Relaxed structures: Pnnm RuSb2(101) on Fm-3m RbCl(100)

1 cell of RuSb2(101) on 2 of RbCl(100), with [10-1] along [001]; the film is strained by −2.1% and −3.1% in the plane and +1.2% along its normal. The learned potential PET-MAD placed the film on the substrate, for up to three pairs of terminations. DFT then relaxed up to 6 Å on each side of the interface, with the rest of the substrate held and the rest of the film rigid, and the same atoms of each slab alone.

The interface (12 Cl, 12 Rb, 16 Ru and 32 Sb atoms), relaxed in r2SCAN+rVV10:
72
Lattice="4.634 4.634 0 -4.634 4.634 0 0 0 53.76" pbc="T T F"
Cl -0.005 0.005 6.733
Rb -2.32 2.321 6.735
Rb 2.314 2.321 6.735
Cl -0.005 4.639 6.733
Rb 0.008 0.008 9.993
Cl -2.314 2.324 9.983
Cl 2.32 2.324 9.983
Rb 0.008 4.642 9.993
Cl 0 0 13.278
Rb -2.317 2.317 13.278
Rb 2.317 2.317 13.278
Cl 0 4.634 13.278
Rb 0 0 16.555
Cl -2.317 2.317 16.555
Cl 2.317 2.317 16.555
Rb 0 4.634 16.555
Cl -0.003 4.604 19.828
Cl 4.576 4.663 19.822
Rb -2.318 6.924 19.8
Rb 2.257 6.978 19.8
Cl -2.298 6.861 23.033
Cl 2.172 7.02 23.03
Rb 0.034 4.536 23.102
Rb 4.486 4.722 23.087
Sb -2.649 3.394 26.046
Sb -1.325 6.704 26.046
Ru -0.408 4.416 26.681
Ru -0.304 8.945 26.679
Sb 0.612 2.055 26.993
Sb 1.969 5.333 26.993
Sb -1.599 4.443 28.912
Sb -0.276 7.757 28.911
Ru 0.739 0.843 29.429
Ru 0.755 5.46 29.43
Sb -1.573 1.825 29.963
Sb 1.737 3.147 29.959
Sb -3.882 4.166 31.73
Sb -0.56 5.476 31.727
Ru 1.771 1.858 32.279
Ru 1.774 6.495 32.279
Sb -0.529 2.889 32.831
Sb 2.789 4.185 32.827
Sb -2.844 5.203 34.585
Sb 0.478 6.514 34.582
Ru -1.822 2.898 35.133
Ru 2.808 2.896 35.134
Sb 0.509 3.927 35.686
Sb 3.827 5.223 35.682
Sb -1.806 6.241 37.439
Sb 1.516 7.551 37.437
Ru -0.784 3.936 37.989
Ru 3.846 3.933 37.989
Sb 0.231 1.626 38.537
Sb 1.547 4.964 38.541
Sb -2.081 3.955 40.291
Sb -0.769 7.278 40.294
Ru 0.25 0.337 40.843
Ru 0.253 4.973 40.843
Sb 1.268 2.664 41.391
Sb 2.584 6.002 41.396
Sb -1.042 4.988 43.163
Sb 0.266 8.312 43.163
Ru 1.271 1.344 43.652
Ru 1.258 5.992 43.652
Sb -1.017 2.379 44.217
Sb 2.291 3.702 44.211
Sb -3.221 4.798 46.174
Sb 0.08 6.136 46.178
Ru -2.185 2.442 46.455
Ru 2.353 2.536 46.455
Sb 0.058 3.444 47.09
Sb 3.357 4.782 47.085

The strained slab of Pnnm RuSb2(101) alone (16 Ru and 32 Sb atoms), relaxed in r2SCAN+rVV10:
48
Lattice="4.634 4.634 0 -4.634 4.634 0 0 0 34.56" pbc="T T F"
Sb -2.648 3.416 6.691
Sb -1.313 6.716 6.693
Ru -0.414 4.428 7.422
Ru -0.3 8.949 7.423
Sb 0.621 2.055 7.715
Sb 1.96 5.35 7.716
Sb -1.617 4.436 9.623
Sb -0.292 7.747 9.624
Ru 0.724 0.841 10.156
Ru 0.746 5.453 10.156
Sb -1.588 1.821 10.682
Sb 1.725 3.14 10.679
Sb -3.896 4.159 12.447
Sb -0.574 5.469 12.444
Ru 1.756 1.851 12.996
Ru 1.76 6.487 12.996
Sb -0.543 2.882 13.549
Sb 2.775 4.178 13.544
Sb -2.858 5.196 15.302
Sb 0.464 6.507 15.299
Ru -1.837 2.891 15.851
Ru 2.794 2.889 15.851
Sb 0.495 3.92 16.404
Sb 3.812 5.215 16.399
Sb -1.821 6.234 18.157
Sb 1.501 7.544 18.154
Ru -0.799 3.929 18.706
Ru 3.832 3.926 18.706
Sb 0.216 1.619 19.254
Sb 1.532 4.957 19.258
Sb -2.095 3.948 21.009
Sb -0.783 7.271 21.012
Ru 0.235 0.33 21.561
Ru 0.239 4.966 21.561
Sb 1.254 2.657 22.109
Sb 2.57 5.995 22.113
Sb -1.057 4.981 23.88
Sb 0.252 8.305 23.881
Ru 1.257 1.337 24.37
Ru 1.244 5.985 24.369
Sb -1.032 2.372 24.934
Sb 2.277 3.695 24.929
Sb -3.236 4.791 26.892
Sb 0.065 6.129 26.895
Ru -2.2 2.435 27.173
Ru 2.338 2.529 27.172
Sb 0.043 3.437 27.807
Sb 3.342 4.774 27.803
